Relaxed structures: Ibam Ba2ZnAs2(010) on P63mc CdS(10-10)

2 cells of Ba2ZnAs2(010) on 3 of CdS(10-10), with [100] along [0001]; the film is strained by −1.7% and −4.9% in the plane and +2.2% along its normal. The learned potential PET-MAD placed the film on the substrate, for up to three pairs of terminations. DFT then relaxed up to 6 Å on each side of the interface, with the rest of the substrate held and the rest of the film rigid, and the same atoms of each slab alone.

The interface (32 As, 32 Ba, 36 Cd, 36 S and 16 Zn atoms), relaxed in r2SCAN+rVV10:
152
Lattice="0 6.7608 0 -12.4477 0 0 0 0 60.48" pbc="T T F"
S -10.373 4.019 7.214
S -6.224 4.019 7.214
S -2.075 4.019 7.214
Cd -10.37 6.305 7.966
Cd -6.221 6.305 7.966
Cd -2.071 6.305 7.966
Cd -8.298 3.365 8.454
Cd -4.149 3.365 8.454
Cd 0 3.365 8.454
S -12.446 0.775 8.602
S -8.297 0.775 8.602
S -4.147 0.775 8.602
S -8.298 4.176 10.919
S -4.149 4.176 10.919
S 0 4.176 10.919
Cd -8.298 6.713 11.022
Cd -4.149 6.713 11.022
Cd 0 6.713 11.022
S -10.373 0.842 12.146
S -6.224 0.842 12.146
S -2.075 0.842 12.146
Cd -10.373 3.383 12.146
Cd -6.224 3.383 12.146
Cd -2.075 3.383 12.146
Cd -10.373 0.003 14.542
Cd -6.224 0.003 14.542
Cd -2.075 0.003 14.542
S -10.373 4.223 14.542
S -6.224 4.223 14.542
S -2.075 4.223 14.542
S -8.299 0.842 15.739
S -4.149 0.842 15.739
S 0 0.842 15.739
Cd -8.299 3.383 15.739
Cd -4.149 3.383 15.739
Cd 0 3.383 15.739
Cd -8.299 0.003 18.135
Cd -4.149 0.003 18.135
Cd 0 0.003 18.135
S -8.299 4.223 18.135
S -4.149 4.223 18.135
S 0 4.223 18.135
S -10.373 0.842 19.333
S -6.224 0.842 19.333
S -2.075 0.842 19.333
Cd -10.373 3.383 19.333
Cd -6.224 3.383 19.333
Cd -2.075 3.383 19.333
Cd -10.373 0.003 21.728
Cd -6.224 0.003 21.728
Cd -2.075 0.003 21.728
S -10.373 4.223 21.728
S -6.224 4.223 21.728
S -2.075 4.223 21.728
S -8.3 0.929 22.808
S -4.148 0.929 22.809
S 0 0.804 22.874
Cd 0 3.357 23.029
Cd -8.298 3.465 22.963
Cd -4.15 3.464 22.963
Cd -12.445 6.401 25.118
Cd -8.262 0.187 25.185
Cd -4.182 0.186 25.186
S -8.32 4.377 25.358
S -4.123 4.376 25.358
S -12.446 3.908 25.542
S -10.471 0.648 26.317
S -1.973 0.648 26.317
S -6.223 1.184 26.27
Cd -10.122 3.127 26.634
Cd -2.321 3.127 26.633
Cd -6.222 3.813 26.704
Ba -9.371 5.852 28.72
Ba -3.069 5.851 28.72
Ba -12.444 1.673 28.765
Ba -6.221 1.448 29.245
As -6.22 4.952 29.161
As -9.362 2.469 29.307
As -3.078 2.468 29.307
As -12.444 5.179 29.393
Zn -10.909 3.834 30.796
Zn -7.796 3.836 30.761
Zn -4.644 3.836 30.761
Zn -1.532 3.834 30.796
As -9.295 5.247 32.224
As -3.145 5.246 32.226
As -12.444 2.461 32.305
As -6.22 2.458 32.323
Ba -9.351 1.778 32.733
Ba -3.088 1.776 32.733
Ba -12.443 5.901 32.705
Ba -6.22 5.824 32.842
Ba -12.442 2.481 35.728
Ba -6.218 2.481 35.728
Ba -9.331 5.107 35.727
Ba -3.107 5.107 35.727
As -9.33 1.784 36.187
As -3.106 1.784 36.187
As -12.442 5.805 36.188
As -6.218 5.805 36.188
Zn -10.883 0.413 37.666
Zn -7.776 0.416 37.665
Zn -4.66 0.413 37.666
Zn -1.552 0.416 37.665
As -12.441 1.785 39.139
As -6.217 1.785 39.139
As -9.329 5.805 39.141
As -3.106 5.805 39.141
Ba -9.33 2.483 39.602
Ba -3.106 2.483 39.602
Ba -12.442 5.107 39.599
Ba -6.218 5.107 39.599
Ba -12.443 1.727 42.591
Ba -6.219 1.727 42.591
Ba -9.33 5.861 42.593
Ba -3.106 5.861 42.593
As -9.33 2.424 43.053
As -3.106 2.424 43.053
As -12.442 5.164 43.051
As -6.218 5.164 43.051
Zn -10.888 3.796 44.529
Zn -7.771 3.794 44.53
Zn -4.664 3.796 44.529
Zn -1.548 3.794 44.53
As -12.441 2.425 46.006
As -6.218 2.425 46.006
As -9.329 5.165 46.004
As -3.106 5.165 46.004
Ba -9.33 1.727 46.464
Ba -3.107 1.727 46.464
Ba -12.442 5.864 46.466
Ba -6.218 5.864 46.466
Ba -12.442 2.495 49.4
Ba -6.218 2.495 49.4
Ba -9.332 5.1 49.401
Ba -3.108 5.1 49.401
As -9.331 1.792 49.893
As -3.107 1.792 49.893
As -12.441 5.799 49.896
As -6.218 5.799 49.896
Zn -10.884 0.419 51.314
Zn -7.773 0.419 51.315
Zn -4.66 0.419 51.314
Zn -1.549 0.419 51.315
As -12.446 1.805 52.781
As -6.222 1.805 52.781
As -9.332 5.79 52.779
As -3.108 5.79 52.779
Ba -9.332 2.375 53.295
Ba -3.108 2.375 53.295
Ba -12.444 5.217 53.29
Ba -6.22 5.217 53.29

The strained slab of Ibam Ba2ZnAs2(010) alone (32 As, 32 Ba and 16 Zn atoms), relaxed in r2SCAN+rVV10:
80
Lattice="0 6.7608 0 -12.4477 0 0 0 0 38.4" pbc="T T F"
Ba -6.231 1.786 7.032
Ba -0.007 1.786 7.031
Ba -9.342 5.745 7.025
Ba -3.119 5.748 7.027
As -9.343 2.347 7.517
As -3.119 2.348 7.517
As -6.231 5.19 7.52
As -0.007 5.19 7.519
Zn -10.898 3.768 8.965
Zn -7.786 3.769 8.965
Zn -4.675 3.769 8.966
Zn -1.562 3.77 8.965
As -6.23 2.388 10.406
As -0.006 2.388 10.406
As -9.342 5.144 10.406
As -3.118 5.145 10.406
Ba -9.34 1.679 10.854
Ba -3.116 1.679 10.855
Ba -6.229 5.849 10.865
Ba -0.005 5.849 10.864
Ba -12.439 2.433 13.847
Ba -6.215 2.433 13.847
Ba -9.328 5.059 13.845
Ba -3.104 5.059 13.845
As -9.327 1.736 14.305
As -3.103 1.736 14.305
As -12.439 5.757 14.307
As -6.215 5.757 14.307
Zn -10.88 0.365 15.784
Zn -7.773 0.368 15.783
Zn -4.657 0.365 15.784
Zn -1.55 0.368 15.783
As -12.438 1.736 17.258
As -6.214 1.736 17.258
As -9.326 5.757 17.26
As -3.103 5.757 17.26
Ba -9.327 2.435 17.72
Ba -3.103 2.435 17.72
Ba -12.439 5.059 17.718
Ba -6.215 5.059 17.718
Ba -12.44 1.679 20.71
Ba -6.216 1.679 20.71
Ba -9.327 5.813 20.711
Ba -3.103 5.813 20.711
As -9.327 2.376 21.172
As -3.103 2.376 21.172
As -12.439 5.116 21.169
As -6.215 5.116 21.169
Zn -10.885 3.748 22.648
Zn -7.768 3.745 22.649
Zn -4.661 3.748 22.648
Zn -1.544 3.745 22.649
As -12.438 2.376 24.124
As -6.215 2.376 24.124
As -9.326 5.117 24.122
As -3.103 5.117 24.122
Ba -9.327 1.678 24.582
Ba -3.103 1.678 24.582
Ba -12.439 5.816 24.585
Ba -6.215 5.816 24.585
Ba -12.439 2.447 27.518
Ba -6.215 2.447 27.518
Ba -9.329 5.051 27.519
Ba -3.105 5.051 27.519
As -9.328 1.744 28.011
As -3.104 1.744 28.011
As -12.438 5.75 28.014
As -6.215 5.75 28.014
Zn -10.881 0.371 29.433
Zn -7.77 0.37 29.434
Zn -4.657 0.371 29.433
Zn -1.546 0.37 29.434
As -12.443 1.756 30.899
As -6.219 1.756 30.899
As -9.329 5.741 30.897
As -3.105 5.741 30.897
Ba -9.329 2.326 31.413
Ba -3.105 2.326 31.413
Ba -12.441 5.169 31.409
Ba -6.217 5.169 31.409
